Tetragonal Fr2KInH2F4 from first principles

Fr2KInH2F4 was modelled from Fr2RbBiF6 (Fm-3m; itself a constructed crystal) by replacing 33.3% of the F by H in an ordered pattern, then replacing Rb by K, then replacing Bi by In.

The geometry is from r2SCAN (our DFT code, 500 eV cutoff) under symmetry constraints. Values from the hybrid HSE06 (our DFT code) and PBEsol (our DFT code) follow a separate relaxation.

Computing times, on virtual CPUs of a shared Intel Xeon server
Method | k-points | One run
r2SCAN (our DFT code) | 5×5×5 | 70 s on 1 CPU
PBEsol (our DFT code) | 5×5×5 | 53 s on 1 CPU
MS-PBEl (VASP) | 5×5×5 | not given
DD-r2SCANH+SOC (our DFT code) | 3×3×3 | 7.9 min on 4 CPUs
HSE06 (our DFT code) | 3×3×3 | 1.8 min on 1 CPU
One run is the wall time to compute the 10-atom cell from scratch, at fixed geometry with those k-points, plus any analysis of its bands, orbitals and charges, which differs between methods. One run of DD-r2SCANH+SOC (our DFT code) leaves out the run for its permittivity. Semilocal runs correct the energies, forces and stresses of HSE06 (our DFT code) for a coarse k-mesh, and a single run's time leaves them out.

The HSE06 k-mesh is coarse, which can put its gap about 0.05 eV off.

The crystal is tetragonal (I4/mmm). Its primitive cell in extended XYZ format, in Å:
10
Lattice="0 4.3983 4.7905 4.7905 0 4.7905 4.7905 4.3983 0" pbc="T T T"
F 2.572 4.398 4.791
F 7.009 4.398 4.791
F 4.791 4.398 2.572
F 4.791 4.398 7.009
H 4.791 2.626 4.791
H 4.791 6.17 4.791
K 0 0 0
In 4.791 4.398 4.791
Fr 2.395 2.199 2.395
Fr 7.186 6.597 7.186

Band gap (eV): r2SCAN gives 5.44, HSE06 gives 6.26, PBEsol gives 4.76
Formation energy (eV/atom): r2SCAN gives −2.103, HSE06 gives −1.963, PBEsol gives −1.907
Volume per atom (Å³): r2SCAN gives 20.19, HSE06 gives 20.72, PBEsol gives 19.81
Mean static permittivity: r2SCAN gives 8.4, PBEsol gives 10.4
Bulk modulus (GPa): HSE06 gives 27, PBEsol gives 30
Harmonic-mean electron mass (m_e): r2SCAN gives 0.779, HSE06 gives 0.740, PBEsol gives 0.737

In r2SCAN the gap is indirect; the valence edge is mainly H s and F p; the conduction edge is mainly In s and K s. The hybrid DD-r2SCANH+SOC in our DFT code disagrees on the band gap, giving 8.57 eV.

At 0 K, r2SCAN finds no imaginary vibration at the zone centre.